Relaxed structures from a DFT study of one Cl2 molecule in amorphous silicon oxycarbide with 9% C and no H (modelled as Si42C10O64)

They can include metastable forms, forms that only their symmetry keeps from distorting, and reference structures, such as a clean host or a free molecule. Many lattices were held, and may come from another functional. Learned potentials proposed many of the starting structures, and made any amorphous part.

A cell of the film with one added Cl2 (10 C, 2 Cl, 64 O and 42 Si atoms), relaxed in r2SCAN+rVV10:
118
Lattice="11.471 -0.129 0.153 -0.1281 11.8684 0.2918 0.1527 0.2932 11.757" pbc="T T T"
Si 3.896 5.401 0.274
O 10.366 4.997 0.435
O 3.349 6.899 0.431
O 7.371 7.137 0.363
Si 11.154 6.371 0.539
O 10.115 7.517 1.077
Si 3.741 8.258 1.206
O 6.807 0.227 1.364
O 8.415 3.695 1.427
O 0.854 6.317 1.473
O 4.138 4.667 1.713
O 5.288 8.078 1.741
Cl 2.717 1.211 1.885
Cl 1.311 2.606 1.85
Si 6.769 7.359 1.86
O 2.547 8.279 2.341
Si 8.25 4.657 2.742
Si 1.311 7.223 2.719
Si 9.703 7.343 2.661
C 6.641 5.705 2.783
O 9.486 5.72 2.873
Si 5.083 4.76 3.053
C 8.036 8.029 3.225
Si 6.833 11.727 3.247
O 8.25 10.911 3.386
O 0.018 11.437 3.531
O 5.495 3.304 3.639
C 11.288 7.967 3.553
O 5.616 10.628 3.588
O 1.788 6.055 3.747
O 8.441 3.586 3.942
Si 0.022 9.883 4.042
O 10.273 1.521 4.162
Si 6.851 6.861 4.217
O 4.266 5.492 4.278
Si 8.382 9.539 4.3
Si 0.075 0.701 4.445
C 7.155 1.107 4.469
O 5.621 7.936 4.464
Si 8.809 2.157 4.614
O 4.226 1.323 4.717
O 1.575 1.251 4.798
Si 5.587 9.544 4.833
Si 5.576 2.233 4.864
Si 2.949 6.203 4.85
O 1.452 9.901 4.914
O 3.025 7.804 5.114
C 9.97 9.468 5.225
Si 10.671 7.699 5.341
O 7.116 5.915 5.517
O 9.678 6.423 5.619
Si 2.923 1.251 5.699
C 7.144 9.821 5.706
Si 1.976 8.754 5.935
O 4.427 9.943 5.897
O 9.142 2.566 6.145
Si 7.182 11.639 6.134
O 2.454 5.601 6.275
O 11.109 11.722 6.326
O 5.384 3 6.373
Si 8.353 6.115 6.541
C 0.493 7.846 6.495
Si 9.902 10.682 6.615
O 2.875 2.568 6.662
O 8.649 11.701 6.834
O 3.236 11.982 7.117
O 5.967 11.968 7.137
Si 1.269 6.273 7.159
O 8.056 7.564 7.204
Si 7.057 8.802 7.279
O 11.502 5.104 7.379
O 5.509 8.215 7.442
O 2.729 9.01 7.372
Si 4.309 9.329 7.449
Si 4.186 2.918 7.574
Si 8.999 2.961 7.673
C 8.683 4.836 7.85
O 10.084 9.751 7.918
Si 4.62 11.966 8.048
Si 11.004 8.438 8.094
O 7.763 2.079 8.253
Si 10.3 5.532 8.399
O 10.328 2.598 8.574
O 3.582 4.037 8.622
O 1.84 6.668 8.644
O 10.19 7.131 8.638
O 7.349 9.665 8.647
C 4.848 1.597 8.779
C 4.638 10.382 8.987
O 0.543 9.036 9.08
Si 6.518 2.291 9.27
O 6.33 3.926 9.276
Si 7.592 4.957 9.359
O 1.201 3.35 9.647
O 7.197 6.511 9.554
Si 1.484 7.877 9.688
O 10.771 4.875 9.77
Si 6.238 9.932 9.811
Si 11.073 3.281 9.856
Si 2.731 3.76 9.998
O 2.734 8.743 10.149
Si 3.882 1.096 10.334
Si 3.427 10.167 10.432
O 2.739 11.67 10.45
O 5.848 8.509 10.508
O 7.037 1.731 10.72
O 8.346 4.526 10.712
O 3.191 2.446 10.82
O 0.608 7.206 10.827
Si 6.506 7.094 10.883
O 2.997 4.96 11.048
O 6.745 10.965 10.985
O 10.323 2.887 11.261
O 5.503 5.911 11.344
O 4.888 0.594 11.505
Si 6.493 0.448 11.564
Si 9.442 4.159 11.834
O 3.874 9.866 12.002

A cell of the film with one added Cl2 (10 C, 2 Cl, 64 O and 42 Si atoms), relaxed in r2SCAN+rVV10:
118
Lattice="11.471 -0.129 0.153 -0.1281 11.8684 0.2918 0.1527 0.2932 11.757" pbc="T T T"
Si 3.904 5.399 0.271
O 10.367 5.015 0.435
O 7.368 7.134 0.364
Si 11.141 6.398 0.523
O 3.359 6.894 0.456
O 10.097 7.534 1.073
Si 3.753 8.264 1.211
O 6.818 0.227 1.367
O 8.422 3.702 1.435
O 0.862 6.401 1.439
Cl 1.073 1.96 1.655
O 4.178 4.655 1.696
O 5.298 8.085 1.748
Si 6.776 7.36 1.863
O 2.56 8.31 2.348
Cl 1.241 3.679 2.637
Si 1.312 7.268 2.707
Si 9.701 7.351 2.66
Si 8.262 4.661 2.75
C 6.652 5.708 2.788
O 9.495 5.729 2.875
Si 5.098 4.758 3.048
C 8.037 8.033 3.229
Si 6.838 11.727 3.25
O 8.256 10.914 3.394
O 0.002 11.412 3.527
O 5.513 3.311 3.646
C 11.282 7.973 3.556
O 5.625 10.625 3.589
O 1.784 6.075 3.722
O 8.452 3.589 3.95
Si 0.014 9.871 4.056
O 10.271 1.51 4.163
Si 6.855 6.863 4.222
O 4.256 5.49 4.258
Si 8.382 9.541 4.306
Si 0.077 0.689 4.43
C 7.156 1.107 4.473
O 5.622 7.934 4.469
Si 8.813 2.157 4.618
O 4.219 1.332 4.69
O 1.585 1.222 4.77
Si 2.947 6.204 4.838
Si 5.59 9.543 4.834
Si 5.575 2.231 4.863
O 1.448 9.897 4.92
O 3.019 7.801 5.107
C 9.965 9.459 5.238
Si 10.665 7.692 5.344
O 7.114 5.916 5.524
O 9.677 6.414 5.621
Si 2.924 1.247 5.681
C 7.144 9.822 5.711
Si 1.975 8.75 5.936
O 4.427 9.939 5.896
Si 7.183 11.64 6.139
O 9.145 2.562 6.15
O 2.443 5.592 6.254
O 11.111 11.717 6.317
O 5.371 2.987 6.378
Si 8.352 6.113 6.547
C 0.493 7.839 6.492
Si 9.903 10.682 6.621
O 2.863 2.559 6.653
O 8.65 11.701 6.84
O 6.097 0.101 6.851
O 3.245 11.983 7.103
Si 1.268 6.266 7.153
O 8.062 7.565 7.206
Si 7.061 8.803 7.282
O 11.503 5.098 7.38
O 5.513 8.214 7.444
O 2.734 9 7.37
Si 4.312 9.325 7.448
Si 4.169 2.906 7.576
Si 8.997 2.958 7.678
C 8.685 4.834 7.855
O 10.087 9.752 7.925
Si 4.619 11.965 8.048
Si 11.006 8.437 8.091
O 7.757 2.08 8.257
Si 10.303 5.529 8.402
O 10.324 2.592 8.582
O 3.563 4.018 8.633
O 1.848 6.664 8.635
O 10.196 7.129 8.639
O 7.349 9.67 8.649
C 4.84 1.593 8.787
C 4.634 10.38 8.985
O 0.559 9.043 9.061
Si 6.512 2.294 9.274
O 6.329 3.93 9.28
Si 7.595 4.959 9.364
O 7.207 6.516 9.552
O 1.198 3.326 9.672
Si 1.486 7.876 9.676
O 10.78 4.87 9.77
Si 6.237 9.938 9.811
Si 11.069 3.275 9.863
Si 2.726 3.744 10.02
O 2.735 8.733 10.157
Si 3.883 1.091 10.35
Si 3.428 10.161 10.432
O 5.852 8.513 10.508
O 2.739 11.664 10.459
O 7.026 1.736 10.726
O 8.349 4.535 10.719
O 0.579 7.213 10.796
O 3.196 2.438 10.855
Si 6.509 7.098 10.878
O 6.736 10.974 10.984
O 2.991 4.956 11.06
O 10.314 2.891 11.266
O 5.498 5.917 11.319
O 4.881 0.598 11.529
Si 6.487 0.452 11.573
Si 9.447 4.169 11.841
O 3.886 9.862 11.997

A cell of the film with one added Cl2 (10 C, 2 Cl, 64 O and 42 Si atoms), relaxed in r2SCAN+rVV10:
118
Lattice="11.471 -0.129 0.153 -0.1281 11.8684 0.2918 0.1527 0.2932 11.757" pbc="T T T"
Si 3.896 5.399 0.278
O 10.334 5.024 0.419
O 3.345 6.894 0.435
O 7.371 7.139 0.36
Cl 0.708 0.653 0.464
Si 11.149 6.378 0.54
O 10.123 7.535 1.083
Si 3.739 8.256 1.206
O 6.815 0.227 1.363
O 8.4 3.703 1.426
O 0.842 6.307 1.479
Cl 0.967 2.272 1.57
O 4.137 4.666 1.719
O 5.287 8.077 1.738
Si 6.771 7.362 1.858
O 2.543 8.274 2.34
Si 8.251 4.661 2.743
Si 1.31 7.215 2.72
Si 9.705 7.348 2.664
C 6.643 5.711 2.783
O 9.486 5.725 2.87
Si 5.089 4.763 3.055
C 8.038 8.033 3.226
Si 6.839 11.726 3.246
O 8.257 10.913 3.39
O 0.016 11.425 3.547
O 5.511 3.311 3.639
C 11.291 7.963 3.561
O 5.626 10.625 3.587
O 1.794 6.046 3.744
O 8.449 3.589 3.941
Si 0.026 9.873 4.054
O 10.273 1.517 4.17
Si 6.854 6.865 4.217
O 4.269 5.487 4.283
Si 8.387 9.541 4.304
Si 0.078 0.699 4.446
C 7.157 1.107 4.468
O 5.623 7.937 4.464
Si 8.81 2.159 4.615
O 4.219 1.335 4.685
O 1.584 1.252 4.766
Si 5.593 9.544 4.833
Si 5.576 2.232 4.858
Si 2.951 6.197 4.852
O 1.457 9.896 4.922
O 3.025 7.797 5.114
C 9.974 9.464 5.234
Si 10.673 7.694 5.347
O 7.117 5.918 5.516
O 9.682 6.415 5.618
Si 2.926 1.252 5.679
C 7.148 9.822 5.708
Si 1.981 8.747 5.939
O 4.432 9.939 5.896
O 9.135 2.567 6.147
Si 7.188 11.64 6.134
O 2.453 5.594 6.275
O 11.119 11.726 6.332
O 5.374 2.988 6.372
Si 8.355 6.114 6.539
C 0.497 7.842 6.5
Si 9.912 10.684 6.622
O 2.867 2.563 6.65
O 6.101 0.104 6.844
O 8.655 11.701 6.835
O 3.247 11.985 7.096
Si 1.268 6.266 7.16
O 8.067 7.566 7.199
Si 7.065 8.801 7.279
O 11.498 5.101 7.377
O 5.519 8.21 7.441
O 2.738 9.001 7.373
Si 4.317 9.322 7.447
Si 4.173 2.909 7.573
Si 8.996 2.962 7.676
C 8.68 4.837 7.851
O 10.097 9.756 7.926
Si 4.622 11.964 8.04
Si 11.01 8.437 8.099
O 7.762 2.081 8.261
Si 10.299 5.532 8.4
O 10.33 2.598 8.572
O 3.561 4.019 8.628
O 1.838 6.656 8.647
O 10.192 7.132 8.642
O 7.358 9.663 8.649
C 4.842 1.591 8.779
C 4.646 10.379 8.978
O 0.552 9.032 9.084
Si 6.51 2.295 9.27
O 6.318 3.931 9.264
Si 7.578 4.966 9.35
O 7.178 6.519 9.541
O 1.194 3.333 9.683
Si 1.492 7.869 9.689
O 10.777 4.875 9.767
Si 6.243 9.937 9.808
Si 11.064 3.28 9.861
Si 2.728 3.746 10.017
O 2.752 8.729 10.135
Si 3.884 1.088 10.338
Si 3.437 10.156 10.422
O 2.747 11.658 10.428
O 5.85 8.517 10.513
O 7.017 1.742 10.726
O 8.324 4.548 10.71
O 3.212 2.442 10.846
O 0.618 7.21 10.836
Si 6.503 7.098 10.881
O 6.743 10.976 10.979
O 2.997 4.953 11.057
O 10.281 2.9 11.249
O 5.502 5.915 11.347
O 4.877 0.586 11.519
Si 6.485 0.452 11.569
Si 9.42 4.176 11.829
O 3.868 9.859 11.997

A cell of the film with one added Cl2 (10 C, 2 Cl, 64 O and 42 Si atoms), relaxed in r2SCAN+rVV10:
118
Lattice="11.471 -0.129 0.153 -0.1281 11.8684 0.2918 0.1527 0.2932 11.757" pbc="T T T"
Si 3.902 5.394 0.307
O 7.387 7.119 0.394
O 10.373 4.971 0.471
O 3.357 6.893 0.472
Si 11.152 6.351 0.557
O 10.111 7.492 1.103
Si 3.768 8.273 1.211
O 6.788 0.196 1.394
O 8.41 3.674 1.435
O 0.863 6.332 1.484
O 4.131 4.664 1.754
O 5.3 8.057 1.774
Si 6.781 7.333 1.891
O 2.535 8.373 2.301
Si 1.344 7.281 2.693
Si 9.709 7.31 2.689
Si 8.258 4.621 2.76
C 6.65 5.676 2.806
O 9.491 5.688 2.902
Si 5.091 4.741 3.089
C 8.045 7.995 3.257
Si 6.821 11.675 3.265
O 8.243 10.866 3.394
O -0.009 11.395 3.519
C 11.297 7.942 3.575
O 5.617 10.564 3.599
O 5.501 3.278 3.654
O 1.955 6.15 3.668
O 8.46 3.527 3.935
Si 0.019 9.854 4.049
O 10.215 1.395 4.202
Si 6.866 6.824 4.243
Cl 0.558 3.972 4.331
Si 8.387 9.51 4.325
O 4.312 5.464 4.352
Si 0.092 0.638 4.46
C 7.141 1.052 4.463
O 5.635 7.895 4.504
Si 8.767 2.088 4.619
O 1.68 1.03 4.694
O 4.277 1.247 4.684
Si 5.597 2.189 4.862
Si 3.006 6.237 4.877
Si 5.597 9.506 4.859
O 1.459 9.884 4.904
O 3.059 7.829 5.178
C 9.976 9.444 5.248
Si 10.685 7.688 5.375
O 7.14 5.872 5.535
Si 2.979 1.147 5.658
O 9.7 6.406 5.658
C 7.151 9.797 5.733
O 4.447 9.928 5.923
Cl 0.226 3.034 6.032
Si 1.983 8.781 5.966
O 8.906 2.512 6.174
Si 7.191 11.614 6.151
O 2.43 5.629 6.274
O 5.405 2.944 6.381
O 11.152 11.67 6.353
C 0.499 7.88 6.537
O 2.924 2.478 6.612
Si 8.363 6.098 6.565
Si 9.914 10.662 6.633
O 8.668 11.689 6.831
O 3.287 11.928 7.124
Si 1.294 6.331 7.202
O 8.053 7.545 7.221
O 6.007 11.958 7.187
Si 7.058 8.785 7.309
O 2.726 9.05 7.407
O 11.508 5.212 7.483
O 5.508 8.203 7.475
Si 4.315 9.327 7.477
Si 4.191 2.865 7.567
Si 8.954 2.953 7.697
C 8.684 4.834 7.883
O 10.077 9.759 7.956
Si 10.999 8.454 8.143
Si 4.651 11.946 8.082
O 7.771 2.075 8.374
Si 10.278 5.573 8.469
O 10.323 2.591 8.567
O 3.553 3.982 8.606
O 1.901 6.708 8.674
O 10.161 7.168 8.708
O 7.356 9.648 8.677
C 4.841 1.58 8.814
C 4.651 10.367 9.016
O 0.544 9.046 9.127
Si 6.494 2.298 9.337
O 6.302 3.934 9.305
Si 7.577 4.951 9.385
O 1.187 3.362 9.648
O 7.192 6.506 9.578
Si 1.49 7.887 9.729
O 10.737 4.865 9.817
Si 6.247 9.925 9.842
Si 11.057 3.275 9.865
Si 2.726 3.744 10.008
O 2.727 8.751 10.214
Si 3.86 1.087 10.366
O 5.869 8.505 10.549
Si 3.443 10.168 10.454
O 2.729 11.656 10.466
O 8.334 4.52 10.737
O 6.984 1.759 10.8
O 0.598 7.176 10.834
O 3.146 2.427 10.856
Si 6.517 7.086 10.917
O 6.731 10.986 11
O 3.025 4.945 11.055
O 10.309 2.865 11.264
O 5.512 5.907 11.385
Si 6.456 0.446 11.605
O 4.85 0.597 11.553
Si 9.441 4.144 11.848
O 3.945 9.872 12.002

A cell of the film with one added Cl2 (10 C, 2 Cl, 64 O and 42 Si atoms), relaxed in r2SCAN+rVV10:
118
Lattice="11.471 -0.129 0.153 -0.1281 11.8684 0.2918 0.1527 0.2932 11.757" pbc="T T T"
Si 3.939 5.451 0.209
O 10.341 5.112 0.342
O 7.408 7.196 0.301
O 3.385 6.945 0.372
Si 11.174 6.451 0.458
O 10.142 7.603 1.014
Si 3.776 8.311 1.137
O 6.848 0.293 1.3
O 8.442 3.761 1.371
O 0.87 6.383 1.393
O 4.187 4.716 1.647
O 5.322 8.133 1.676
Si 6.806 7.422 1.797
O 2.576 8.336 2.266
Si 1.342 7.277 2.641
Si 9.735 7.411 2.603
Si 8.29 4.723 2.686
C 6.682 5.77 2.722
O 9.525 5.789 2.803
Si 5.13 4.819 2.988
C 8.071 8.096 3.162
Si 6.875 11.79 3.181
O 8.294 10.978 3.323
C 11.325 8.025 3.483
O 5.664 10.689 3.524
O 0.063 11.493 3.453
O 5.555 3.371 3.579
O 1.827 6.106 3.662
O 8.495 3.654 3.889
Si 0.063 9.939 3.968
O 10.324 1.585 4.089
O 4.302 5.547 4.208
Si 6.888 6.926 4.156
Si 8.422 9.606 4.234
Si 0.119 0.754 4.368
C 7.199 1.17 4.408
O 5.657 7.999 4.4
O 4.26 1.394 4.619
Si 8.858 2.22 4.552
O 1.625 1.31 4.683
Si 5.617 2.292 4.797
Si 2.982 6.256 4.772
Si 5.63 9.607 4.769
O 1.49 9.956 4.846
O 3.059 7.856 5.033
C 10.013 9.531 5.151
Si 10.708 7.758 5.27
O 7.15 5.981 5.457
O 9.711 6.484 5.55
Si 2.963 1.312 5.606
C 7.186 9.883 5.644
O 4.468 9.999 5.831
Si 2.015 8.804 5.86
O 9.194 2.614 6.088
Si 7.224 11.701 6.075
O 2.487 5.653 6.197
O 5.409 3.044 6.312
O 11.157 11.782 6.253
C 0.532 7.893 6.417
Si 8.39 6.177 6.478
Si 9.947 10.742 6.545
O 2.9 2.622 6.58
O 3.407 0.176 6.734
O 6.133 0.162 6.784
O 8.695 11.762 6.77
Si 1.303 6.321 7.085
O 8.1 7.624 7.147
O 0.064 5.28 7.153
Si 7.102 8.864 7.217
O 2.773 9.049 7.296
O 5.556 8.271 7.375
Si 4.35 9.378 7.379
Si 4.204 2.963 7.509
Si 9.026 3.015 7.613
Si 4.778 0.152 7.686
C 8.719 4.89 7.783
O 10.118 9.792 7.835
Si 11.046 8.488 8.015
O 7.784 2.137 8.186
Si 10.338 5.584 8.331
O 10.339 2.64 8.543
O 3.598 4.071 8.567
O 1.868 6.712 8.574
O 10.237 7.183 8.571
O 7.386 9.732 8.585
C 4.865 1.647 8.721
C 4.668 10.434 8.912
O 0.604 9.1 8.977
Si 6.536 2.35 9.204
O 6.35 3.988 9.194
Si 7.623 5.007 9.289
O 7.249 6.564 9.497
O 1.23 3.394 9.592
Si 1.523 7.935 9.606
O 10.81 4.929 9.701
Si 6.268 9.993 9.744
Si 11.104 3.337 9.811
Si 2.759 3.797 9.952
O 2.78 8.783 10.076
Si 3.904 1.144 10.287
Cl 9.899 11.863 10.306
O 5.889 8.564 10.437
Si 3.462 10.214 10.36
O 2.77 11.714 10.387
O 8.369 4.541 10.635
O 7.044 1.799 10.658
O 0.626 7.294 10.749
O 3.201 2.484 10.795
Si 6.547 7.153 10.818
O 6.741 11.031 10.922
O 3.036 5.004 10.992
O 10.377 2.97 11.232
O 5.543 5.969 11.274
Cl 9.98 10.184 11.379
Si 6.51 0.514 11.507
O 4.903 0.663 11.471
Si 9.462 4.227 11.775
O 3.912 9.912 11.928

A cell of the film with one added Cl2 (10 C, 2 Cl, 64 O and 42 Si atoms), relaxed in r2SCAN+rVV10:
118
Lattice="11.7218 -0.2661 -0.0354 -0.2665 11.6506 -0.3247 -0.0356 -0.3248 11.7668" pbc="T T T"
Si 9.348 10.251 -0.109
Cl 1.698 4.899 0.244
O 9.824 6.559 0.358
O 7.29 6.352 0.945
Si 1.51 8.656 0.962
Si 8.98 3.234 1.125
O 10.217 2.182 1.183
Cl 3.188 3.991 1.192
O 1.435 10.21 1.381
Si 1.722 0.151 1.549
Si 6.454 1.563 1.506
O 2.944 8.054 1.508
O 9.257 10.097 1.508
Si 8.812 6.286 1.629
O 0.257 7.953 1.71
O 7.648 2.588 1.758
O 6.917 0.122 2.057
O 0.408 0.876 2.137
O 2.955 0.802 2.301
Si 11.182 1.836 2.411
O 5.183 2.035 2.39
C 9.212 4.604 2.427
O 0.128 3.551 2.855
C 9.253 7.553 2.905
Si 8.691 9.421 2.884
Si 11.131 7.443 3.038
O 7.057 9.669 3.019
Si 3.318 8.038 3.09
Si 6.259 11.088 3.153
Si 4.168 1.121 3.282
O 4.639 11.338 3.285
Si 10.884 4.467 3.429
O 11.544 5.937 3.55
O 10.147 1.381 3.569
O 4.796 8.45 3.619
O 2.43 9.181 3.738
O 2.942 6.613 3.757
O 6.846 7.05 3.908
O 9.251 10.297 4.142
Si 8.483 4.008 4.178
O -0.124 8.8 4.168
O 1.116 11.232 4.281
O 7.618 2.641 4.361
Si 8.376 6.86 4.446
O 3.711 2.002 4.574
Si 1.185 9.638 4.587
O 7.031 0.165 4.843
Si 5.714 7.804 4.789
C 10.166 3.77 4.999
Si 10.444 1.985 5.056
O 0.29 1.88 5.342
O 5.329 3.937 5.349
O 2.82 4.542 5.256
Si 3.115 6.139 5.31
Si 7.589 1.505 5.539
C 8.01 5.297 5.489
O 8.986 7.944 5.474
Si 3.836 3.298 5.55
Si 9.396 10.92 5.638
Si 0.754 0.416 5.825
C 4.849 6.631 5.897
O 6.535 8.743 5.884
O 10.974 10.878 6
Si 6.09 5.196 6.087
C 9.274 1.071 6.159
O 1.467 9.475 6.158
O 2.05 6.936 6.289
Si 9.556 4.549 6.571
Si 8.021 8.594 6.589
O 6.674 2.094 6.755
O 8.592 10.083 6.801
O 1.724 0.612 7.082
O 3.52 2.883 7.085
Si 2.026 8.352 7.149
O 10.852 5.263 7.356
O 3.596 8.653 7.525
Si 4.588 7.373 7.598
O 8.22 7.487 7.775
Si 9.682 1.659 7.865
C 6.256 4.879 7.926
Si 7.036 3.159 7.955
C 8.892 3.383 7.965
O 1.341 4.093 8.036
O 11.317 1.581 8.064
Si 2.679 3.242 8.436
O 3.774 6.223 8.436
Si 0.974 1.02 8.458
O 5.94 7.559 8.498
O 1.11 8.447 8.474
Si 0.142 5.024 8.605
Si 7.202 6.45 8.552
O 0.434 11.326 8.997
O 9.068 0.765 9.086
Si 4.76 5.145 9.142
O 2.063 1.957 9.205
O 6.46 2.425 9.295
O 3.778 3.896 9.447
O 0.993 6.122 9.416
Si 9.205 4.057 9.709
O 10.841 4.199 9.735
Si 0.608 7.636 9.779
O 10.715 7.376 9.899
C 8.181 5.778 10.017
O 5.39 5.854 10.502
Si 9.459 1.002 10.666
Si 9.379 7.036 10.748
O 11.081 0.943 10.793
Si 0.292 -0.115 10.872
Si 6.868 2.504 10.851
C 8.715 2.72 11.011
O 1.351 8.127 11.13
O 8.72 8.519 11.057
O 10.875 10.053 11.165
Si 6.775 5.419 11.268
O 8.878 -0.334 11.464
O 6.368 3.874 11.556
O 1.646 0.119 11.721
O 6.183 1.269 11.662

A cell of the film with one added Cl2 (10 C, 2 Cl, 64 O and 42 Si atoms), relaxed in r2SCAN+rVV10:
118
Lattice="11.7218 -0.2661 -0.0354 -0.2665 11.6506 -0.3247 -0.0356 -0.3248 11.7668" pbc="T T T"
Si 9.354 10.249 -0.109
O 9.816 6.554 0.355
O 7.284 6.325 0.937
Si 1.505 8.649 0.964
Si 8.922 3.258 1.137
O 10.061 2.1 1.232
O 1.378 10.188 1.427
Si 6.424 1.62 1.511
O 2.944 8.063 1.509
O 9.279 10.094 1.508
Si 1.687 0.125 1.57
Si 8.806 6.284 1.626
O 7.514 2.763 1.745
O 0.267 7.903 1.697
O 7.002 0.246 2.121
O 0.339 0.853 2.069
O 5.105 2.03 2.339
O 2.873 0.804 2.367
Si 11.115 1.798 2.4
C 9.216 4.609 2.435
O 0.077 3.523 2.788
C 9.258 7.551 2.899
Si 8.699 9.425 2.881
Si 11.136 7.424 3.026
O 7.066 9.695 2.985
Si 3.332 8.041 3.088
Si 6.282 11.12 3.148
O 4.655 11.341 3.234
Si 4.145 1.114 3.275
Si 10.878 4.452 3.415
O 11.547 5.918 3.547
O 10.157 1.335 3.611
O 4.814 8.447 3.606
O 2.958 6.608 3.743
O 2.453 9.178 3.762
O 6.861 7.047 3.9
O -0.114 8.793 4.142
Si 8.487 3.997 4.181
O 9.248 10.287 4.152
O 1.116 11.226 4.284
O 7.638 2.618 4.35
Si 8.389 6.853 4.442
O 3.732 1.984 4.59
Si 1.187 9.63 4.583
Si 5.727 7.801 4.779
O 7.018 0.149 4.876
C 10.177 3.76 4.995
Si 10.459 1.976 5.078
O 2.836 4.533 5.244
O 5.343 3.933 5.344
Si 3.126 6.132 5.297
O 0.308 1.881 5.361
Si 7.597 1.495 5.545
C 8.02 5.288 5.488
O 9.003 7.932 5.474
Si 3.852 3.291 5.55
Si 9.401 10.915 5.647
Si 0.764 0.41 5.833
C 4.859 6.627 5.885
O 6.553 8.736 5.873
O 10.98 10.876 6.004
Si 6.099 5.192 6.086
C 9.28 1.065 6.178
O 1.444 9.459 6.159
O 2.059 6.927 6.274
Si 9.568 4.544 6.571
Si 8.035 8.584 6.585
O 6.677 2.102 6.743
O 8.604 10.072 6.808
O 1.735 0.6 7.091
O 3.536 2.891 7.091
Si 2.027 8.339 7.141
O 10.863 5.258 7.36
O 3.598 8.654 7.503
Si 4.593 7.375 7.58
O 8.233 7.478 7.771
Si 9.692 1.657 7.882
C 6.258 4.875 7.928
Si 7.041 3.154 7.95
C 8.897 3.381 7.966
O 1.347 4.09 8.036
O 11.33 1.585 8.074
Si 2.689 3.248 8.438
O 3.777 6.229 8.421
Si 0.985 1.023 8.463
Si 7.206 6.448 8.544
O 5.948 7.562 8.469
O 1.12 8.424 8.473
Si 0.148 5.018 8.614
O 0.437 11.336 9.009
O 9.1 0.77 9.116
Si 4.761 5.157 9.14
O 2.079 1.958 9.207
O 6.476 2.385 9.274
O 1.003 6.105 9.439
O 3.773 3.914 9.457
Si 9.206 4.06 9.709
O 10.842 4.19 9.735
Si 0.614 7.622 9.783
O 10.718 7.37 9.896
C 8.183 5.78 10.01
O 5.39 5.892 10.488
Si 9.475 1.012 10.701
Si 9.381 7.031 10.744
O 11.102 0.952 10.848
Si 6.869 2.496 10.831
Si 0.298 -0.121 10.884
C 8.713 2.733 11.016
O 1.346 8.132 11.132
O 8.718 8.513 11.062
Cl 4.007 10.238 11.062
Si 6.768 5.421 11.247
O 10.877 10.04 11.152
Cl 5.686 9.235 11.416
O 8.886 -0.34 11.465
O 6.326 3.877 11.475
O 1.669 0.066 11.73
O 6.206 1.26 11.657

A cell of the film with one added Cl2 (10 C, 2 Cl, 64 O and 42 Si atoms), relaxed in r2SCAN+rVV10:
118
Lattice="11.7218 -0.2661 -0.0354 -0.2665 11.6506 -0.3247 -0.0356 -0.3248 11.7668" pbc="T T T"
Si 9.342 10.25 -0.115
O 9.819 6.565 0.357
O 7.286 6.353 0.939
Si 1.514 8.67 0.959
Si 8.965 3.243 1.125
O 10.176 2.162 1.187
O 1.451 10.222 1.387
Si 1.716 0.162 1.547
Si 6.442 1.589 1.52
O 2.95 8.064 1.502
O 9.254 10.095 1.501
Si 8.807 6.291 1.626
O 0.263 7.961 1.705
O 7.614 2.642 1.76
O 6.94 0.159 2.071
O 0.387 0.87 2.124
O 2.932 0.841 2.304
Si 11.163 1.831 2.402
O 5.174 2.043 2.405
C 9.213 4.61 2.426
O 0.114 3.553 2.82
C 9.25 7.557 2.901
Si 8.683 9.425 2.877
Si 11.128 7.448 3.029
O 7.049 9.677 3.004
Si 3.321 8.032 3.087
Si 6.255 11.098 3.146
Si 4.159 1.125 3.282
O 4.631 11.334 3.258
Si 10.882 4.47 3.418
O 11.545 5.94 3.535
O 10.144 1.381 3.574
O 4.795 8.452 3.617
O 2.957 6.595 3.735
O 2.42 9.156 3.748
O 6.849 7.053 3.904
O 9.239 10.299 4.138
Si 8.486 4.009 4.178
O -0.136 8.807 4.161
O 1.126 11.227 4.282
O 7.624 2.641 4.364
Si 8.378 6.864 4.445
O 3.711 1.984 4.593
Si 1.177 9.633 4.589
O 7.014 0.164 4.848
Si 5.715 7.803 4.785
C 10.174 3.774 4.995
Si 10.447 1.987 5.058
O 2.826 4.53 5.248
O 0.294 1.879 5.337
O 5.335 3.926 5.35
Si 3.12 6.128 5.294
Si 7.587 1.501 5.538
C 8.014 5.298 5.487
O 8.983 7.949 5.475
Si 3.842 3.289 5.555
Si 9.394 10.921 5.633
Si 0.757 0.415 5.821
C 4.851 6.621 5.884
O 6.532 8.741 5.883
O 10.974 10.877 5.988
Si 6.093 5.189 6.084
C 9.274 1.071 6.157
O 1.45 9.465 6.162
O 2.051 6.928 6.264
Si 9.562 4.551 6.572
Si 8.018 8.597 6.591
O 6.672 2.081 6.758
O 8.587 10.088 6.798
O 1.724 0.609 7.08
O 3.528 2.888 7.095
Si 2.024 8.336 7.138
O 10.857 5.262 7.366
O 3.594 8.644 7.505
Si 4.585 7.363 7.581
O 8.224 7.489 7.776
Si 9.682 1.659 7.864
C 6.255 4.871 7.923
Si 7.034 3.153 7.953
C 8.89 3.382 7.961
O 1.341 4.091 8.037
O 11.317 1.578 8.061
Si 2.68 3.244 8.441
O 3.767 6.217 8.422
Si 0.974 1.019 8.456
Si 7.207 6.441 8.542
O 5.94 7.536 8.472
O 1.116 8.415 8.469
Si 0.143 5.017 8.618
O 0.43 11.327 8.996
O 9.066 0.767 9.085
Si 4.757 5.149 9.14
Cl 5.881 10.665 9.122
O 2.063 1.955 9.204
O 6.459 2.415 9.292
O 1 6.1 9.449
O 3.769 3.907 9.46
Si 9.2 4.054 9.707
O 10.836 4.183 9.736
Si 0.617 7.62 9.785
O 10.722 7.371 9.899
C 8.184 5.777 10.01
O 5.388 5.875 10.492
Si 9.45 1.003 10.669
Si 9.381 7.036 10.742
Cl 5.065 9.732 10.668
O 11.075 0.945 10.795
Si 0.285 -0.114 10.87
Si 6.857 2.51 10.85
C 8.704 2.723 11.01
O 8.719 8.518 11.046
O 1.358 8.139 11.128
O 10.871 10.054 11.162
Si 6.772 5.43 11.257
O 8.872 -0.335 11.461
O 6.349 3.887 11.531
O 1.64 0.122 11.718
O 6.168 1.289 11.676
